Relaxed surfaces of Hf3C2 (P-3m1)

Miller indices refer to the conventional cell with roughly a = 3.3 Å, c = 7.8 Å. A slab's termination, or an adsorbate's site, needn't be the most stable one. Unless it was free, the lattice is the bulk crystal's, which may come from another functional.

A (0001) slab (4 C and 6 Hf atoms), relaxed in r2SCAN+D4:
10
Lattice="3.2888 0 0 -1.6444 2.8482 0 0 0 27.9876" pbc="T T F"
Hf 1.644 0.949 7.513
C 0 1.899 8.649
Hf 0 0 10.054
C 1.644 0.949 11.422
Hf 0 1.899 12.588
Hf 1.644 0.949 15.399
C 0 1.899 16.566
Hf 0 0 17.934
C 1.644 0.949 19.339
Hf 0 1.899 20.475

A (10-13) slab (12 C and 18 Hf atoms), relaxed in r2SCAN+D4:
30
Lattice="3.2888 0 0 1.6444 11.6341 0 0 0 25.8273" pbc="T T F"
Hf 3.289 2.295 7.543
C 1.644 3.71 7.724
Hf 3.289 5.339 8.217
C 1.644 6.972 8.394
Hf 3.289 8.373 8.813
Hf 1.644 0.135 9.436
C 3.289 1.617 9.628
Hf 1.644 3.273 10.057
C 3.289 4.872 10.378
Hf 1.644 6.405 10.653
Hf 1.644 9.697 11.342
C 3.289 11.193 11.571
Hf 3.289 1.184 11.959
C 1.644 2.803 12.332
Hf 3.289 4.309 12.531
Hf 3.289 7.583 13.296
C 1.644 9.089 13.495
Hf 3.289 10.707 13.868
C 3.289 0.699 14.256
Hf 1.644 2.195 14.485
Hf 1.644 5.487 15.174
C 3.289 7.02 15.45
Hf 1.644 8.619 15.77
C 3.289 10.275 16.199
Hf 3.289 0.123 16.392
Hf 3.289 3.519 17.015
C 1.644 4.92 17.433
Hf 3.289 6.553 17.61
C 1.644 8.182 18.104
Hf 3.289 9.597 18.285
